Relaxed structures: Fm-3m Al(110) on F-43m BeS(110)

3 cells of Al(110) on 2 of BeS(110), with [1-1-2] along [001]; the film is strained by −0.1% and −0.1% in the plane and +0.4% along its normal. The learned potential PET-MAD placed the film on the substrate, for up to three pairs of terminations. DFT then relaxed up to 6 Å on each side of the interface, with the rest of the substrate held and the rest of the film rigid, and the same atoms of each slab alone.

The interface (Al27Be22S22), relaxed in r2SCAN+rVV10:
71
Lattice="0 4.8647 0 -6.8798 0 0 0 0 44.8" pbc="T T F"
S -5.162 3.59 7.032
S -1.722 3.59 7.032
Be -3.442 4.526 7.524
Be -0.002 4.526 7.524
S -6.878 1.22 8.84
S -3.438 1.22 8.84
Be -5.158 2.434 8.783
Be -1.718 2.434 8.783
S -5.159 3.641 10.538
S -1.72 3.641 10.538
Be -6.879 4.861 10.569
Be -3.439 4.861 10.569
S -3.44 1.216 12.262
S 0 1.216 12.262
Be -5.16 2.432 12.262
Be -1.72 2.432 12.262
Be -3.44 0 13.982
Be 0 0 13.982
S -5.16 3.648 13.982
S -1.72 3.648 13.982
S -3.44 1.216 15.702
S 0 1.216 15.702
Be -5.16 2.432 15.702
Be -1.72 2.432 15.702
Be -3.44 0 17.422
Be 0 0 17.422
S -5.16 3.648 17.422
S -1.72 3.648 17.422
S -3.44 1.216 19.142
S 0 1.216 19.142
Be -5.16 2.432 19.142
Be -1.72 2.432 19.142
Be -3.438 4.856 20.838
Be -6.879 0.009 20.87
S -5.162 3.646 20.861
S -1.714 3.651 20.853
S -3.428 1.243 22.548
S -0.004 1.214 22.601
Be -5.175 2.408 22.575
Be -1.691 2.44 22.578
Be -3.422 4.667 23.964
S -1.728 3.625 24.297
S -5.16 3.665 24.27
Be -0.001 4.86 24.326
Al -0.048 0.922 26.603
Al -2.284 2.55 26.56
Al -4.649 4.027 26.654
Al -2.352 0.058 27.939
Al -4.59 1.65 27.921
Al -0.049 3.307 27.975
Al -0.032 0.859 29.364
Al -2.341 2.469 29.385
Al -4.608 4.09 29.414
Al -2.304 0.025 30.78
Al -4.623 1.663 30.777
Al -0.032 3.28 30.766
Al -0.023 0.838 32.194
Al -2.316 2.459 32.194
Al -4.609 4.081 32.194
Al -2.314 0.024 33.634
Al -4.607 1.646 33.634
Al -0.021 3.267 33.634
Al -0.018 0.834 35.008
Al -2.311 2.455 35.008
Al -4.605 4.077 35.008
Al -2.311 0.022 36.481
Al -4.604 1.643 36.481
Al -0.018 3.265 36.481
Al -0.014 0.833 37.805
Al -2.308 2.455 37.805
Al -4.601 4.076 37.805

The strained slab of Fm-3m Al(110) alone (Al27), relaxed in r2SCAN+rVV10:
27
Lattice="0 4.8647 0 -6.8798 0 0 0 0 25.6" pbc="T T F"
Al -0.019 0.864 7.17
Al -2.312 2.486 7.17
Al -4.606 4.107 7.17
Al -2.312 0.054 8.542
Al -4.605 1.675 8.542
Al -0.019 3.297 8.542
Al -0.019 0.866 9.957
Al -2.313 2.487 9.956
Al -4.606 4.109 9.956
Al -2.314 0.057 11.348
Al -4.608 1.678 11.348
Al -0.021 3.3 11.349
Al -0.024 0.87 12.792
Al -2.317 2.491 12.792
Al -4.61 4.113 12.792
Al -2.315 0.056 14.233
Al -4.608 1.678 14.233
Al -0.022 3.299 14.233
Al -0.019 0.866 15.606
Al -2.312 2.487 15.606
Al -4.606 4.109 15.606
Al -2.312 0.054 17.079
Al -4.605 1.675 17.079
Al -0.019 3.297 17.079
Al -0.015 0.865 18.404
Al -2.309 2.487 18.404
Al -4.602 4.108 18.404
